Relaxed structures from a DFT study of the ligand transfer O* + SOCl2 → O-SOCl* + Cl*, which hands Cl to a top Ti atom (originally bonded to 5 O) on bare rutile TiO2(110)

They can include metastable forms and reference structures, such as a clean host or a free molecule. Learned potentials proposed many of the starting structures, and made any amorphous part.

A slab (Cl2H12O79STi36), relaxed in r2SCAN+rVV10 with the first 54 atoms held:
130
Lattice="10.9719 0 0 3.3121 10.4601 0 0 0 27.5" pbc="T T F"
H 0.693 0.504 6
H 3.074 2.247 6
H 5.455 3.991 6
H 7.835 5.734 6
H 10.216 7.477 6
H 12.597 9.221 6
H 6.201 1.511 6.433
O 2.484 1.582 6.391
O 4.865 3.325 6.391
H 8.581 3.255 6.433
H 10.962 4.998 6.433
O 7.245 5.068 6.391
H 2.371 6.741 6.433
O 9.626 6.812 6.391
H 4.751 8.485 6.433
O 12.007 8.555 6.391
H 7.132 10.228 6.433
O 3.415 10.299 6.391
O 6.676 0.872 7.001
O 9.057 2.615 7.001
O 11.438 4.358 7.001
O 2.846 6.102 7.001
O 5.227 7.845 7.001
O 7.608 9.588 7.001
Ti 0 0 8.27
Ti 5.486 0 8.27
O 9.032 0.152 8.27
O 4.321 1.591 8.27
Ti 2.381 1.743 8.27
Ti 7.867 1.743 8.27
O 11.413 1.895 8.27
O 6.701 3.335 8.27
Ti 4.761 3.487 8.27
Ti 10.247 3.487 8.27
O 2.821 3.639 8.27
O 9.082 5.078 8.27
Ti 1.656 5.23 8.27
Ti 7.142 5.23 8.27
O 5.202 5.382 8.27
O 11.463 6.821 8.27
Ti 4.037 6.973 8.27
Ti 9.523 6.973 8.27
O 7.583 7.125 8.27
O 2.871 8.565 8.27
Ti 6.417 8.717 8.27
Ti 11.903 8.717 8.27
O 9.963 8.869 8.27
O 5.252 10.308 8.27
O 6.676 0.872 9.538
O 9.057 2.615 9.538
O 11.438 4.358 9.538
O 2.846 6.102 9.538
O 5.227 7.845 9.538
O 7.608 9.588 9.538
O 2.394 1.722 10.312
O 4.778 3.47 10.301
O 7.164 5.219 10.301
O 9.542 6.96 10.3
O 11.934 8.709 10.302
O 3.34 10.449 10.314
Ti 10.788 7.778 11.448
Ti 1.254 0.793 11.508
Ti 3.624 2.531 11.465
Ti 6.012 4.281 11.453
O 4.812 5.921 11.546
Ti 8.402 6.027 11.463
O 7.195 7.666 11.548
O 9.577 9.411 11.544
Ti 13.176 9.527 11.482
O 8.643 0.695 11.552
O 4.742 1.024 11.56
O 11.024 2.439 11.554
O 7.122 2.77 11.552
O 2.431 4.18 11.55
O 9.502 4.515 11.552
O 11.885 6.256 11.553
O 3.294 7.999 11.567
O 5.676 9.74 11.575
Ti 6.726 0.812 11.678
Ti 9.11 2.553 11.674
Ti 11.494 4.297 11.671
Ti 2.898 6.044 11.684
Ti 5.283 7.78 11.684
Ti 7.663 9.524 11.681
O 4.784 3.481 12.832
O 7.157 5.223 12.839
O 9.539 6.966 12.838
O 11.91 8.699 12.832
O 2.405 1.743 12.853
O 3.322 10.449 12.864
O 6.695 0.855 13.523
O 9.074 2.61 13.518
O 11.451 4.347 13.521
O 2.869 6.078 13.528
O 5.258 7.802 13.527
O 7.649 9.558 13.525
Ti 4.784 3.475 14.622
Ti 7.156 5.219 14.63
Ti 9.543 6.965 14.629
Ti 11.915 8.705 14.622
Ti 2.409 1.731 14.669
Ti 3.334 10.421 14.702
O 9.053 0.087 14.906
O 4.335 1.627 14.945
O 11.473 1.858 14.942
O 2.886 3.599 14.933
O 2.847 8.571 14.932
O 5.252 10.321 14.878
Ti 7.883 1.724 14.999
O 6.702 3.365 14.957
Ti 10.256 3.499 14.972
O 9.07 5.103 14.967
Ti 1.678 5.218 15.01
O 5.257 5.328 14.975
O 11.445 6.838 14.956
Ti 4.06 6.953 15.013
O 7.633 7.069 14.972
Ti 6.441 8.697 15.005
O 10.008 8.808 14.97
Ti 8.818 10.445 15.006
O 6.703 0.857 16.074
O 9.104 2.572 16.069
O 11.461 4.32 16.071
O 2.863 6.085 16.079
O 5.236 7.849 16.074
O 7.616 9.59 16.073
O 10.955 0.096 17.005
Cl 2.417 1.584 17.505
S 11.257 1.392 17.607
Cl 11.107 1.063 19.624

A slab (Cl2H12O79STi36), relaxed in r2SCAN+rVV10 with the first 54 atoms held:
130
Lattice="10.9719 0 0 3.3121 10.4601 0 0 0 27.5" pbc="T T F"
H 0.693 0.504 6
H 3.074 2.247 6
H 5.455 3.991 6
H 7.835 5.734 6
H 10.216 7.477 6
H 12.597 9.221 6
H 6.201 1.511 6.433
O 2.484 1.582 6.391
O 4.865 3.325 6.391
H 8.581 3.255 6.433
H 10.962 4.998 6.433
O 7.245 5.068 6.391
H 2.371 6.741 6.433
O 9.626 6.812 6.391
H 4.751 8.485 6.433
O 12.007 8.555 6.391
H 7.132 10.228 6.433
O 3.415 10.299 6.391
O 6.676 0.872 7.001
O 9.057 2.615 7.001
O 11.438 4.358 7.001
O 2.846 6.102 7.001
O 5.227 7.845 7.001
O 7.608 9.588 7.001
Ti 0 0 8.27
Ti 5.486 0 8.27
O 9.032 0.152 8.27
O 4.321 1.591 8.27
Ti 2.381 1.743 8.27
Ti 7.867 1.743 8.27
O 11.413 1.895 8.27
O 6.701 3.335 8.27
Ti 4.761 3.487 8.27
Ti 10.247 3.487 8.27
O 2.821 3.639 8.27
O 9.082 5.078 8.27
Ti 1.656 5.23 8.27
Ti 7.142 5.23 8.27
O 5.202 5.382 8.27
O 11.463 6.821 8.27
Ti 4.037 6.973 8.27
Ti 9.523 6.973 8.27
O 7.583 7.125 8.27
O 2.871 8.565 8.27
Ti 6.417 8.717 8.27
Ti 11.903 8.717 8.27
O 9.963 8.869 8.27
O 5.252 10.308 8.27
O 6.676 0.872 9.538
O 9.057 2.615 9.538
O 11.438 4.358 9.538
O 2.846 6.102 9.538
O 5.227 7.845 9.538
O 7.608 9.588 9.538
O 2.398 1.724 10.313
O 4.776 3.469 10.302
O 7.164 5.219 10.3
O 9.542 6.96 10.3
O 11.931 8.708 10.301
O 3.341 10.45 10.312
Ti 1.26 0.795 11.504
Ti 3.625 2.531 11.474
Ti 6.012 4.281 11.451
O 4.811 5.921 11.546
Ti 8.402 6.025 11.464
O 7.194 7.666 11.549
Ti 10.786 7.777 11.451
O 9.577 9.411 11.546
Ti 13.175 9.525 11.473
O 8.643 0.695 11.552
O 4.743 1.024 11.563
O 11.023 2.438 11.552
O 7.123 2.771 11.553
O 2.431 4.181 11.553
O 9.501 4.514 11.553
O 11.883 6.255 11.553
O 3.295 8 11.563
O 5.676 9.74 11.574
Ti 6.726 0.813 11.682
Ti 9.111 2.552 11.672
Ti 11.495 4.296 11.672
Ti 2.898 6.045 11.682
Ti 5.284 7.779 11.684
Ti 7.664 9.524 11.684
O 4.787 3.481 12.831
O 7.157 5.223 12.838
O 9.538 6.966 12.838
O 11.913 8.7 12.831
O 2.401 1.739 12.859
O 3.322 10.45 12.859
O 6.698 0.856 13.525
O 9.078 2.608 13.52
O 11.448 4.343 13.52
O 2.865 6.084 13.525
O 5.255 7.804 13.527
O 7.648 9.558 13.527
Ti 4.781 3.475 14.621
Ti 7.153 5.221 14.63
Ti 9.54 6.968 14.63
Ti 11.919 8.703 14.621
Ti 2.405 1.729 14.683
Ti 3.329 10.441 14.682
O 9.057 0.09 14.912
O 4.333 1.627 14.94
O 2.884 3.605 14.912
O 2.846 8.572 14.939
O 5.252 10.32 14.887
Ti 7.88 1.727 15.006
O 11.462 1.841 14.959
O 6.702 3.366 14.954
Ti 10.247 3.498 14.969
O 9.071 5.105 14.966
Ti 1.678 5.219 15.007
O 5.256 5.329 14.971
O 11.444 6.838 14.954
Ti 4.057 6.957 15.009
O 7.632 7.07 14.972
Ti 6.437 8.701 15.008
O 10.009 8.81 14.97
Ti 8.818 10.444 15.008
O 6.701 0.858 16.076
O 9.099 2.585 16.071
O 11.464 4.317 16.071
O 2.862 6.082 16.076
O 5.233 7.846 16.075
O 7.616 9.59 16.074
Cl 2.514 1.761 17.49
Cl 14.238 10.348 17.494
S 11.374 1.961 17.897
O 11.237 2.15 19.308

A slab (Cl2H12O79STi36), relaxed in r2SCAN+rVV10 with the first 54 atoms held:
130
Lattice="10.9719 0 0 3.3121 10.4601 0 0 0 27.5" pbc="T T F"
H 0.693 0.504 6
H 3.074 2.247 6
H 5.455 3.991 6
H 7.835 5.734 6
H 10.216 7.477 6
H 12.597 9.221 6
H 6.201 1.511 6.433
O 2.484 1.582 6.391
O 4.865 3.325 6.391
H 8.581 3.255 6.433
H 10.962 4.998 6.433
O 7.245 5.068 6.391
H 2.371 6.741 6.433
O 9.626 6.812 6.391
H 4.751 8.485 6.433
O 12.007 8.555 6.391
H 7.132 10.228 6.433
O 3.415 10.299 6.391
O 6.676 0.872 7.001
O 9.057 2.615 7.001
O 11.438 4.358 7.001
O 2.846 6.102 7.001
O 5.227 7.845 7.001
O 7.608 9.588 7.001
Ti 0 0 8.27
Ti 5.486 0 8.27
O 9.032 0.152 8.27
O 4.321 1.591 8.27
Ti 2.381 1.743 8.27
Ti 7.867 1.743 8.27
O 11.413 1.895 8.27
O 6.701 3.335 8.27
Ti 4.761 3.487 8.27
Ti 10.247 3.487 8.27
O 2.821 3.639 8.27
O 9.082 5.078 8.27
Ti 1.656 5.23 8.27
Ti 7.142 5.23 8.27
O 5.202 5.382 8.27
O 11.463 6.821 8.27
Ti 4.037 6.973 8.27
Ti 9.523 6.973 8.27
O 7.583 7.125 8.27
O 2.871 8.565 8.27
Ti 6.417 8.717 8.27
Ti 11.903 8.717 8.27
O 9.963 8.869 8.27
O 5.252 10.308 8.27
O 6.676 0.872 9.538
O 9.057 2.615 9.538
O 11.438 4.358 9.538
O 2.846 6.102 9.538
O 5.227 7.845 9.538
O 7.608 9.588 9.538
O 2.393 1.723 10.309
O 4.78 3.472 10.3
O 7.164 5.218 10.302
O 9.542 6.96 10.3
O 11.932 8.709 10.303
O 3.337 10.45 10.314
Ti 10.788 7.776 11.449
Ti 1.251 0.792 11.499
Ti 3.627 2.533 11.459
O 2.432 4.179 11.549
Ti 6.015 4.281 11.456
O 4.813 5.922 11.546
Ti 8.401 6.028 11.464
O 7.196 7.666 11.548
O 9.576 9.411 11.546
Ti 13.174 9.524 11.483
O 8.643 0.695 11.557
O 4.743 1.025 11.558
O 11.023 2.438 11.563
O 7.12 2.769 11.555
O 9.502 4.514 11.556
O 11.886 6.257 11.553
O 3.293 7.998 11.564
O 5.676 9.742 11.569
Ti 6.728 0.81 11.684
Ti 9.109 2.554 11.682
Ti 11.492 4.298 11.681
Ti 2.9 6.04 11.681
Ti 5.282 7.781 11.68
Ti 7.663 9.526 11.681
O 2.41 1.741 12.845
O 4.78 3.481 12.833
O 7.157 5.222 12.84
O 9.539 6.966 12.838
O 11.909 8.702 12.833
O 3.327 10.442 12.864
O 6.694 0.854 13.528
O 9.063 2.61 13.525
O 11.458 4.355 13.524
O 2.871 6.075 13.526
O 5.258 7.812 13.523
O 7.642 9.56 13.527
Ti 4.78 3.473 14.623
Ti 7.157 5.218 14.631
Ti 9.542 6.963 14.63
Ti 11.917 8.704 14.623
Ti 2.392 1.732 14.65
Ti 3.327 10.444 14.698
O 9.057 0.09 14.928
O 4.324 1.625 14.948
O 11.46 1.859 14.887
O 2.845 8.572 14.926
O 5.255 10.334 14.913
Ti 7.88 1.728 15.009
O 6.695 3.364 14.965
Ti 10.257 3.48 14.997
O 2.882 3.596 14.958
O 9.068 5.104 14.964
Ti 1.67 5.216 15.009
O 5.254 5.329 14.971
O 11.445 6.843 14.961
Ti 4.05 6.954 15.005
O 7.63 7.069 14.975
Ti 6.439 8.695 14.998
O 10.004 8.809 14.972
Ti 8.811 10.447 15.013
O 6.694 0.857 16.081
O 9.095 2.581 16.076
O 11.458 4.331 16.075
O 2.861 6.091 16.079
O 5.233 7.847 16.07
O 7.61 9.584 16.079
O 10.991 0.073 17.005
Cl 2.283 1.817 17.571
S 0.723 0.534 18.186
Cl 5.178 9.447 18.869

A slab (Cl2H12O79STi36), relaxed in r2SCAN+rVV10 with the first 54 atoms held:
130
Lattice="10.9719 0 0 3.3121 10.4601 0 0 0 27.5" pbc="T T F"
H 0.693 0.504 6
H 3.074 2.247 6
H 5.455 3.991 6
H 7.835 5.734 6
H 10.216 7.477 6
H 12.597 9.221 6
H 6.201 1.511 6.433
O 2.484 1.582 6.391
O 4.865 3.325 6.391
H 8.581 3.255 6.433
H 10.962 4.998 6.433
O 7.245 5.068 6.391
H 2.371 6.741 6.433
O 9.626 6.812 6.391
H 4.751 8.485 6.433
O 12.007 8.555 6.391
H 7.132 10.228 6.433
O 3.415 10.299 6.391
O 6.676 0.872 7.001
O 9.057 2.615 7.001
O 11.438 4.358 7.001
O 2.846 6.102 7.001
O 5.227 7.845 7.001
O 7.608 9.588 7.001
Ti 0 0 8.27
Ti 5.486 0 8.27
O 9.032 0.152 8.27
O 4.321 1.591 8.27
Ti 2.381 1.743 8.27
Ti 7.867 1.743 8.27
O 11.413 1.895 8.27
O 6.701 3.335 8.27
Ti 4.761 3.487 8.27
Ti 10.247 3.487 8.27
O 2.821 3.639 8.27
O 9.082 5.078 8.27
Ti 1.656 5.23 8.27
Ti 7.142 5.23 8.27
O 5.202 5.382 8.27
O 11.463 6.821 8.27
Ti 4.037 6.973 8.27
Ti 9.523 6.973 8.27
O 7.583 7.125 8.27
O 2.871 8.565 8.27
Ti 6.417 8.717 8.27
Ti 11.903 8.717 8.27
O 9.963 8.869 8.27
O 5.252 10.308 8.27
O 6.676 0.872 9.538
O 9.057 2.615 9.538
O 11.438 4.358 9.538
O 2.846 6.102 9.538
O 5.227 7.845 9.538
O 7.608 9.588 9.538
O 0.035 0.001 10.29
O 2.4 1.734 10.312
O 4.766 3.466 10.29
O 7.173 5.233 10.294
O 9.541 6.964 10.316
O 11.906 8.698 10.293
Ti 5.965 4.315 11.386
Ti 13.142 9.578 11.384
O 8.632 0.699 11.53
Ti 6.696 0.852 11.527
O 7.121 2.763 11.532
O 4.812 5.938 11.531
Ti 8.387 6.085 11.526
Ti 5.241 7.816 11.537
Ti 10.726 7.797 11.526
O 3.303 8.001 11.533
Ti 1.273 0.895 11.578
O 4.758 1.023 11.558
O 11.007 2.445 11.559
Ti 3.532 2.559 11.577
O 2.43 4.198 11.559
O 9.499 4.51 11.568
O 11.888 6.26 11.567
O 7.183 7.674 11.553
O 9.574 9.425 11.555
O 5.674 9.73 11.557
Ti 9.078 2.587 11.695
Ti 11.456 4.333 11.679
Ti 2.867 6.08 11.689
Ti 7.621 9.569 11.694
O 2.397 1.734 12.845
O 4.793 3.494 12.824
O 7.144 5.205 12.826
O 11.945 8.717 12.82
O 3.31 10.443 12.825
O 9.535 6.969 12.867
O 6.719 0.897 13.498
O 9.058 2.597 13.543
O 11.448 4.349 13.531
O 2.872 6.101 13.537
O 5.212 7.824 13.502
O 7.618 9.584 13.55
Ti 0.019 0.003 14.611
Ti 4.765 3.477 14.609
Ti 7.154 5.208 14.61
Ti 11.936 8.703 14.603
Ti 5.647 0.108 14.744
Ti 9.514 6.999 14.802
Ti 6.268 8.603 14.779
O 10.005 8.875 14.837
O 4.337 1.593 14.898
O 11.439 1.837 14.926
O 2.88 3.605 14.92
O 9.052 5.107 14.926
O 5.232 5.325 14.947
O 11.459 6.866 14.914
O 7.579 7.101 14.861
O 2.861 8.591 14.949
O 5.256 10.302 14.908
O 9.087 0.114 14.951
Ti 7.933 1.769 15.037
O 6.691 3.362 14.956
Ti 10.272 3.494 15.004
Ti 12.619 5.213 15
Ti 3.995 6.92 15.028
Ti 2.402 1.73 15.126
O 6.679 0.839 16.027
O 5.249 7.831 16.027
O 9.091 2.625 16.103
O 11.447 4.354 16.078
O 2.832 6.077 16.097
O 7.68 9.516 16.223
Cl 9.432 7.19 17.292
Cl 2.448 1.693 17.352
S 8.059 9.239 17.672
O 6.963 8.713 18.422

A slab (Cl2H12O79STi36), relaxed in r2SCAN+rVV10 with the first 54 atoms held:
130
Lattice="10.9719 0 0 3.3121 10.4601 0 0 0 27.5" pbc="T T F"
H 0.693 0.504 6
H 3.074 2.247 6
H 5.455 3.991 6
H 7.835 5.734 6
H 10.216 7.477 6
H 12.597 9.221 6
H 6.201 1.511 6.433
O 2.484 1.582 6.391
O 4.865 3.325 6.391
H 8.581 3.255 6.433
H 10.962 4.998 6.433
O 7.245 5.068 6.391
H 2.371 6.741 6.433
O 9.626 6.812 6.391
H 4.751 8.485 6.433
O 12.007 8.555 6.391
H 7.132 10.228 6.433
O 3.415 10.299 6.391
O 6.676 0.872 7.001
O 9.057 2.615 7.001
O 11.438 4.358 7.001
O 2.846 6.102 7.001
O 5.227 7.845 7.001
O 7.608 9.588 7.001
Ti 0 0 8.27
Ti 5.486 0 8.27
O 9.032 0.152 8.27
O 4.321 1.591 8.27
Ti 2.381 1.743 8.27
Ti 7.867 1.743 8.27
O 11.413 1.895 8.27
O 6.701 3.335 8.27
Ti 4.761 3.487 8.27
Ti 10.247 3.487 8.27
O 2.821 3.639 8.27
O 9.082 5.078 8.27
Ti 1.656 5.23 8.27
Ti 7.142 5.23 8.27
O 5.202 5.382 8.27
O 11.463 6.821 8.27
Ti 4.037 6.973 8.27
Ti 9.523 6.973 8.27
O 7.583 7.125 8.27
O 2.871 8.565 8.27
Ti 6.417 8.717 8.27
Ti 11.903 8.717 8.27
O 9.963 8.869 8.27
O 5.252 10.308 8.27
O 6.676 0.872 9.538
O 9.057 2.615 9.538
O 11.438 4.358 9.538
O 2.846 6.102 9.538
O 5.227 7.845 9.538
O 7.608 9.588 9.538
O 2.402 1.732 10.312
O 4.767 3.464 10.29
O 7.18 5.226 10.293
O 9.544 6.962 10.316
O 11.912 8.692 10.294
O 3.347 10.459 10.29
Ti 5.946 4.343 11.384
Ti 13.134 9.589 11.385
O 8.643 0.707 11.52
O 11.007 2.446 11.545
Ti 9.064 2.592 11.527
O 7.132 2.769 11.544
O 2.429 4.2 11.545
O 4.802 5.928 11.52
Ti 2.858 6.09 11.538
Ti 8.365 6.119 11.526
Ti 10.695 7.842 11.527
O 3.292 7.993 11.543
Ti 1.267 0.907 11.577
O 4.757 1.025 11.572
Ti 3.533 2.56 11.578
O 9.502 4.505 11.567
O 11.894 6.255 11.566
O 7.189 7.67 11.556
O 9.577 9.418 11.556
O 5.673 9.73 11.571
Ti 6.686 0.869 11.695
Ti 11.444 4.355 11.693
Ti 5.238 7.835 11.689
Ti 7.613 9.583 11.68
O 2.395 1.739 12.844
O 4.792 3.494 12.826
O 7.13 5.219 12.82
O 11.931 8.732 12.827
O 3.308 10.444 12.824
O 9.541 6.967 12.867
O 6.713 0.862 13.544
O 9.052 2.563 13.499
O 11.463 4.337 13.55
O 2.899 6.096 13.501
O 5.239 7.817 13.537
O 7.634 9.572 13.531
Ti 4.776 3.466 14.611
Ti 7.145 5.223 14.603
Ti 11.928 8.719 14.61
Ti 3.342 10.452 14.609
Ti 10.121 3.357 14.743
O 9.076 5.05 14.833
Ti 1.839 5.324 14.78
Ti 9.564 6.932 14.804
O 4.33 1.628 14.922
O 11.431 1.872 14.903
O 6.681 3.351 14.944
O 2.852 3.623 14.913
O 11.501 6.824 14.857
O 7.621 7.06 14.919
O 2.877 8.599 14.94
O 10.028 8.818 14.931
O 5.227 10.32 14.915
O 9.078 0.102 14.964
Ti 7.835 1.696 15.038
O 5.249 5.333 14.956
Ti 4.114 7.005 15.027
Ti 6.46 8.713 15
Ti 8.809 10.432 15.004
Ti 2.396 1.738 15.127
O 9.087 2.629 16.027
O 2.858 6.096 16.027
O 6.675 0.842 16.104
O 5.274 7.851 16.097
O 7.631 9.572 16.077
O 11.399 4.41 16.223
Cl 9.648 6.738 17.291
Cl 2.352 1.767 17.353
S 11.018 4.684 17.672
O 12.113 5.207 18.426

A slab (Cl2H12O79STi36), relaxed in r2SCAN+rVV10 with the first 54 atoms held:
130
Lattice="10.9719 0 0 3.3121 10.4601 0 0 0 27.5" pbc="T T F"
H 0.693 0.504 6
H 3.074 2.247 6
H 5.455 3.991 6
H 7.835 5.734 6
H 10.216 7.477 6
H 12.597 9.221 6
H 6.201 1.511 6.433
O 2.484 1.582 6.391
O 4.865 3.325 6.391
H 8.581 3.255 6.433
H 10.962 4.998 6.433
O 7.245 5.068 6.391
H 2.371 6.741 6.433
O 9.626 6.812 6.391
H 4.751 8.485 6.433
O 12.007 8.555 6.391
H 7.132 10.228 6.433
O 3.415 10.299 6.391
O 6.676 0.872 7.001
O 9.057 2.615 7.001
O 11.438 4.358 7.001
O 2.846 6.102 7.001
O 5.227 7.845 7.001
O 7.608 9.588 7.001
Ti 0 0 8.27
Ti 5.486 0 8.27
O 9.032 0.152 8.27
O 4.321 1.591 8.27
Ti 2.381 1.743 8.27
Ti 7.867 1.743 8.27
O 11.413 1.895 8.27
O 6.701 3.335 8.27
Ti 4.761 3.487 8.27
Ti 10.247 3.487 8.27
O 2.821 3.639 8.27
O 9.082 5.078 8.27
Ti 1.656 5.23 8.27
Ti 7.142 5.23 8.27
O 5.202 5.382 8.27
O 11.463 6.821 8.27
Ti 4.037 6.973 8.27
Ti 9.523 6.973 8.27
O 7.583 7.125 8.27
O 2.871 8.565 8.27
Ti 6.417 8.717 8.27
Ti 11.903 8.717 8.27
O 9.963 8.869 8.27
O 5.252 10.308 8.27
O 6.676 0.872 9.538
O 9.057 2.615 9.538
O 11.438 4.358 9.538
O 2.846 6.102 9.538
O 5.227 7.845 9.538
O 7.608 9.588 9.538
O 0.034 0 10.289
O 2.402 1.733 10.311
O 4.766 3.466 10.29
O 7.175 5.233 10.292
O 9.542 6.964 10.315
O 11.906 8.698 10.294
Ti 5.98 4.296 11.384
Ti 13.158 9.559 11.386
O 8.632 0.698 11.53
Ti 6.711 0.836 11.537
O 7.122 2.761 11.532
O 4.812 5.937 11.53
Ti 8.404 6.065 11.525
Ti 5.261 7.8 11.525
Ti 10.741 7.781 11.524
O 3.302 7.999 11.532
Ti 1.288 0.879 11.576
O 4.757 1.022 11.558
O 11.01 2.445 11.557
Ti 3.546 2.544 11.577
O 2.431 4.199 11.559
O 9.501 4.509 11.566
O 11.89 6.259 11.568
O 7.181 7.674 11.554
O 9.571 9.424 11.553
O 5.673 9.728 11.558
Ti 9.09 2.576 11.688
Ti 11.474 4.32 11.678
Ti 2.88 6.073 11.696
Ti 7.633 9.565 11.693
O 2.399 1.734 12.843
O 4.792 3.495 12.825
O 7.142 5.202 12.819
O 11.941 8.718 12.826
O 3.309 10.442 12.823
O 9.538 6.969 12.866
O 6.714 0.887 13.501
O 9.064 2.595 13.536
O 11.457 4.351 13.53
O 2.876 6.101 13.543
O 5.203 7.819 13.498
O 7.621 9.584 13.549
Ti 0.021 0.002 14.608
Ti 4.767 3.479 14.611
Ti 7.158 5.205 14.602
Ti 11.933 8.709 14.609
Ti 6.278 8.604 14.743
Ti 5.651 0.117 14.78
Ti 9.516 6.997 14.799
O 7.577 7.096 14.837
O 9.09 0.115 14.947
O 4.338 1.594 14.908
O 11.441 1.837 14.922
O 6.692 3.361 14.946
O 2.881 3.604 14.927
O 9.053 5.103 14.911
O 11.457 6.867 14.923
O 10 8.873 14.86
O 5.259 10.301 14.898
Ti 7.942 1.775 15.026
Ti 10.278 3.498 14.999
Ti 1.654 5.216 15.004
O 5.234 5.326 14.952
Ti 4.004 6.927 15.037
O 2.861 8.592 14.954
Ti 2.401 1.727 15.128
O 6.695 0.855 16.026
O 5.27 7.841 16.027
O 9.097 2.63 16.096
O 11.45 4.356 16.077
O 2.838 6.081 16.103
O 7.669 9.505 16.222
Cl 9.359 7.132 17.29
Cl 2.423 1.671 17.353
S 7.818 9.057 17.671
O 8.65 9.943 18.423

A slab (Cl2H12O79STi36), relaxed in r2SCAN+rVV10 with the first 54 atoms held:
130
Lattice="10.9719 0 0 3.3121 10.4601 0 0 0 27.5" pbc="T T F"
H 0.693 0.504 6
H 3.074 2.247 6
H 5.455 3.991 6
H 7.835 5.734 6
H 10.216 7.477 6
H 12.597 9.221 6
H 6.201 1.511 6.433
O 2.484 1.582 6.391
O 4.865 3.325 6.391
H 8.581 3.255 6.433
H 10.962 4.998 6.433
O 7.245 5.068 6.391
H 2.371 6.741 6.433
O 9.626 6.812 6.391
H 4.751 8.485 6.433
O 12.007 8.555 6.391
H 7.132 10.228 6.433
O 3.415 10.299 6.391
O 6.676 0.872 7.001
O 9.057 2.615 7.001
O 11.438 4.358 7.001
O 2.846 6.102 7.001
O 5.227 7.845 7.001
O 7.608 9.588 7.001
Ti 0 0 8.27
Ti 5.486 0 8.27
O 9.032 0.152 8.27
O 4.321 1.591 8.27
Ti 2.381 1.743 8.27
Ti 7.867 1.743 8.27
O 11.413 1.895 8.27
O 6.701 3.335 8.27
Ti 4.761 3.487 8.27
Ti 10.247 3.487 8.27
O 2.821 3.639 8.27
O 9.082 5.078 8.27
Ti 1.656 5.23 8.27
Ti 7.142 5.23 8.27
O 5.202 5.382 8.27
O 11.463 6.821 8.27
Ti 4.037 6.973 8.27
Ti 9.523 6.973 8.27
O 7.583 7.125 8.27
O 2.871 8.565 8.27
Ti 6.417 8.717 8.27
Ti 11.903 8.717 8.27
O 9.963 8.869 8.27
O 5.252 10.308 8.27
O 6.676 0.872 9.538
O 9.057 2.615 9.538
O 11.438 4.358 9.538
O 2.846 6.102 9.538
O 5.227 7.845 9.538
O 7.608 9.588 9.538
O 2.429 1.729 10.319
O 4.771 3.454 10.314
O 7.16 5.197 10.29
O 9.55 6.957 10.294
O 11.928 8.694 10.29
O 3.353 10.45 10.289
Ti 8.376 6.006 11.439
Ti 13.195 9.542 11.415
O 8.643 0.696 11.514
Ti 1.323 0.861 11.531
O 11.014 2.442 11.521
Ti 9.11 2.54 11.549
Ti 5.94 4.256 11.462
O 4.81 5.926 11.539
O 7.2 7.673 11.509
Ti 10.782 7.776 11.465
O 9.572 9.408 11.522
Ti 7.659 9.517 11.53
O 4.758 1.006 11.588
O 7.137 2.757 11.569
O 2.43 4.19 11.558
O 9.504 4.503 11.553
O 11.887 6.251 11.562
O 3.305 7.994 11.562
O 5.69 9.724 11.568
Ti 6.711 0.828 11.688
Ti 3.591 2.534 11.656
Ti 11.489 4.305 11.681
Ti 2.902 6.047 11.676
Ti 5.277 7.794 11.694
O 7.155 5.275 12.81
O 9.538 6.972 12.834
O 11.913 8.716 12.828
O 14.272 10.445 12.816
O 2.373 1.73 12.853
O 4.798 3.489 12.869
O 6.743 0.797 13.547
O 9.123 2.564 13.493
O 11.463 4.34 13.528
O 2.879 6.084 13.535
O 5.276 7.786 13.54
O 7.65 9.495 13.498
Ti 7.158 5.216 14.593
Ti 9.552 6.948 14.626
Ti 11.92 8.715 14.617
Ti 3.343 10.434 14.601
O 6.801 3.35 14.745
O 4.324 1.543 14.761
Ti 8.041 1.825 14.798
Ti 4.803 3.423 14.781
Ti 8.686 10.324 14.753
O 11.433 1.824 14.893
O 2.913 3.59 14.926
O 9.1 5.104 14.926
O 2.856 8.577 14.937
O 5.215 10.269 14.856
O 9.047 0.097 14.976
Ti 10.33 3.509 14.997
Ti 1.708 5.223 15.001
O 5.282 5.309 14.976
O 11.458 6.848 14.955
Ti 4.051 6.938 15.015
O 7.652 7.071 14.982
Ti 6.404 8.646 15.023
O 10.013 8.841 14.977
Ti 2.383 1.705 15.05
O 9.086 2.604 16.018
O 7.623 9.608 16.018
O 11.497 4.334 16.079
O 2.876 6.076 16.088
O 5.233 7.818 16.101
O 6.565 1.049 16.247
O 5.201 3.032 16.808
Cl 2.374 1.616 17.278
S 5.769 1.766 17.368
Cl 7.3 2.471 18.592
